Relaxed surfaces of GeSe (Pnnm)

Miller indices refer to the conventional cell with roughly a = 11.7 Å, b = 13.4 Å, c = 3.8 Å. A slab's termination, or an adsorbate's site, needn't be the most stable one. Unless it was free, the lattice is the bulk crystal's, which may come from another functional.

A (100) slab (12 Ge and 12 Se atoms), relaxed in r2SCAN+D4:
24
Lattice="3.7517 0 0 0 13.4591 0 0 0 26.9945" pbc="T T F"
Ge 1.876 11.367 7.002
Se 0 9.67 7.28
Ge 0 0.312 9.223
Se 1.876 12.057 9.456
Se 1.876 7.562 9.607
Ge 0 9.276 9.825
Ge 1.876 2.378 11.495
Se 0 0.648 11.721
Se 0 5.235 11.784
Ge 1.876 6.936 12.053
Ge 0 9.034 12.794
Se 1.876 10.734 12.993
Se 1.876 2.726 14.002
Ge 0 4.425 14.201
Ge 1.876 6.523 14.941
Se 0 8.224 15.211
Se 0 12.811 15.273
Ge 1.876 11.081 15.499
Ge 0 4.183 17.17
Se 1.876 5.897 17.387
Se 1.876 1.402 17.538
Ge 0 13.147 17.771
Se 0 3.789 19.714
Ge 1.876 2.092 19.993

A (100) slab (12 Ge and 12 Se atoms), relaxed in r2SCAN+D4:
24
Lattice="3.7517 0 0 0 13.4591 0 0 0 27.4795" pbc="T T F"
Se 1.876 7.708 7.059
Ge 0 9.326 7.497
Se 0 5.126 9.163
Ge 1.876 6.756 9.454
Ge 0 9.1 10.136
Se 1.876 10.743 10.376
Se 1.876 2.675 11.438
Ge 0 4.228 11.63
Ge 1.876 6.509 12.231
Se 0 8.254 12.481
Se 0 12.754 12.783
Ge 1.876 11.038 13.025
Ge 0 4.308 14.455
Se 1.876 6.025 14.697
Se 1.876 1.525 14.999
Ge 0 13.238 15.249
Ge 1.876 10.957 15.849
Se 0 9.404 16.042
Se 0 4.014 17.104
Ge 1.876 2.37 17.343
Ge 0 0.027 18.026
Se 1.876 11.856 18.317
Ge 1.876 2.597 19.982
Se 0 0.978 20.42

A (110) slab (24 Ge and 24 Se atoms), relaxed in r2SCAN+D4:
48
Lattice="3.7517 0 0 0 17.7086 0 0 0 31.472" pbc="T T F"
Ge 0 15.902 7.215
Se 1.876 14.412 7.991
Se 1.876 1.216 8.377
Se 0 4.34 8.926
Se 1.876 7.578 9.125
Se 0 10.87 9.271
Ge 0 17.557 9.279
Ge 1.876 3.225 10.212
Ge 1.876 15.406 10.35
Ge 0 6.46 10.368
Ge 1.876 9.834 10.445
Se 0 13.987 11.222
Se 0 0.769 11.623
Ge 1.876 5.185 12.295
Ge 0 8.498 12.348
Ge 1.876 17.059 12.624
Ge 1.876 11.613 12.651
Se 0 4.015 13.558
Se 1.876 7.309 13.639
Ge 0 15.002 13.591
Se 0 10.479 13.93
Se 1.876 13.625 14.505
Se 1.876 0.632 14.774
Ge 0 5.505 15.657
Ge 0 16.932 15.815
Se 1.876 4.097 16.698
Se 1.876 8.813 16.967
Se 0 11.959 17.542
Se 1.876 15.129 17.833
Se 0 0.714 17.914
Ge 0 7.435 17.881
Ge 1.876 5.379 18.848
Ge 1.876 10.825 18.821
Ge 0 13.94 19.124
Ge 1.876 17.253 19.177
Se 0 3.96 19.849
Se 0 8.451 20.25
Ge 1.876 12.604 21.027
Ge 1.876 7.032 21.122
Ge 0 15.977 21.104
Ge 1.876 1.504 21.26
Ge 0 4.881 22.193
Se 0 11.567 22.201
Se 1.876 14.86 22.347
Se 0 0.389 22.546
Se 1.876 3.513 23.095
Se 1.876 8.026 23.481
Ge 0 6.535 24.257

A (310) slab (36 Ge and 36 Se atoms), relaxed in r2SCAN+D4:
72
Lattice="3.7517 0 0 0 41.9853 0 0 0 29.7952" pbc="T T F"
Se 1.876 37.244 6.711
Ge 0 38.938 6.738
Ge 1.876 26.757 7.346
Se 0 25.215 8.105
Ge 0 29.685 8.665
Se 1.876 41.112 9.106
Ge 1.876 37.045 9.245
Ge 0 39.54 9.286
Se 0 35.348 9.401
Se 1.876 28.158 9.482
Ge 1.876 32.445 10.074
Ge 0 25.566 10.654
Se 1.876 23.858 10.929
Se 0 30.894 10.878
Se 0 1.677 11.274
Ge 1.876 13.471 11.665
Se 0 39.261 11.8
Ge 1.876 0.138 11.984
Ge 0 35.29 11.965
Ge 1.876 37.567 12.021
Se 1.876 33.614 12.316
Se 0 11.944 12.454
Ge 0 16.443 12.917
Se 1.876 4.44 12.993
Se 1.876 27.855 13.264
Ge 1.876 23.929 13.452
Ge 0 2.833 13.551
Ge 0 26.17 13.58
Se 0 22.217 13.672
Se 1.876 14.927 13.762
Ge 1.876 19.259 14.288
Se 1.876 37.691 14.53
Ge 1.876 0.556 14.615
Se 0 7.256 14.713
Se 0 30.587 14.693
Ge 0 35.982 14.812
Ge 0 12.312 14.983
Se 0 17.708 15.102
Se 0 41.039 15.082
Ge 1.876 5.753 15.18
Se 1.876 10.604 15.265
Ge 1.876 29.035 15.507
Se 1.876 33.368 16.033
Se 0 26.078 16.123
Ge 0 3.476 16.244
Ge 0 22.124 16.215
Ge 1.876 24.365 16.343
Se 1.876 20.439 16.532
Se 1.876 1.869 16.802
Ge 0 31.852 16.878
Se 0 36.351 17.341
Se 1.876 14.68 17.48
Ge 1.876 6.171 17.811
Ge 1.876 10.728 17.774
Ge 0 13.005 17.83
Se 0 9.033 17.996
Ge 1.876 34.824 18.13
Se 0 4.633 18.521
Se 0 17.401 18.918
Se 1.876 24.436 18.866
Ge 0 22.729 19.141
Ge 1.876 15.849 19.721
Se 1.876 20.137 20.313
Se 0 12.946 20.394
Ge 0 8.755 20.51
Ge 1.876 11.25 20.55
Se 1.876 7.182 20.689
Ge 0 18.609 21.13
Se 0 23.079 21.691
Ge 1.876 21.537 22.449
Ge 0 9.356 23.057
Se 1.876 11.051 23.084

A (010) slab (12 Ge and 12 Se atoms), relaxed in r2SCAN+D4:
24
Lattice="3.7517 0 0 0 11.5085 0 0 0 28.6386" pbc="T T F"
Se 1.876 5.262 6.911
Ge 0 4.979 8.424
Ge 0 2.363 8.454
Se 0 7.318 9.405
Se 1.876 1.893 10.093
Ge 1.876 4.3 10.858
Ge 1.876 7.126 11.097
Se 1.876 9.595 11.623
Se 0 4.046 12.546
Ge 0 6.469 13.315
Ge 0 9.444 13.349
Se 0 0.514 13.628
Se 1.876 6.269 15.01
Ge 1.876 0.714 15.323
Ge 1.876 3.69 15.29
Se 1.876 9.8 16.092
Se 0 3.841 17.016
Ge 0 1.371 17.542
Ge 0 10.054 17.781
Se 0 7.647 18.545
Se 1.876 1.564 19.233
Ge 1.876 8.118 20.185
Ge 1.876 10.733 20.214
Se 0 11.016 21.727

A (210) slab (24 Ge and 24 Se atoms), relaxed in r2SCAN+D4:
48
Lattice="3.7517 0 0 0 29.2751 0 0 0 27.9673" pbc="T T F"
Ge 0 26.422 6.822
Se 1.876 24.739 7.031
Se 1.876 28.915 8.858
Ge 1.876 14.328 9.289
Ge 0 27.386 9.255
Ge 1.876 24.894 9.567
Se 0 23.235 9.964
Ge 0 17.446 10.102
Se 0 12.931 10.29
Se 0 2.503 10.634
Ge 1.876 20.426 11.053
Se 1.876 16.068 11.156
Ge 1.876 1.092 11.576
Se 0 27.457 11.782
Se 1.876 5.508 11.906
Se 0 19.009 12.083
Ge 1.876 25.811 12.243
Ge 0 23.535 12.51
Ge 0 4.003 12.701
Ge 0 13.673 12.736
Se 1.876 21.925 13.094
Se 0 8.56 13.174
Se 1.876 12.024 13.262
Ge 1.876 7.147 13.86
Ge 1.876 1.902 14.107
Se 1.876 26.3 14.705
Se 0 0.488 14.794
Se 1.876 16.399 14.873
Ge 0 24.65 15.231
Ge 0 5.046 15.266
Ge 0 14.788 15.457
Ge 1.876 12.512 15.724
Se 0 19.314 15.885
Se 1.876 3.54 16.062
Se 0 10.867 16.186
Ge 1.876 7.956 16.391
Se 1.876 22.255 16.811
Ge 1.876 17.897 16.914
Se 0 6.546 17.334
Se 0 25.393 17.677
Ge 0 20.878 17.866
Se 0 15.088 18.003
Ge 1.876 13.429 18.4
Ge 0 10.938 18.713
Ge 1.876 23.996 18.678
Se 1.876 9.409 19.109
Se 1.876 13.585 20.936
Ge 0 11.902 21.145
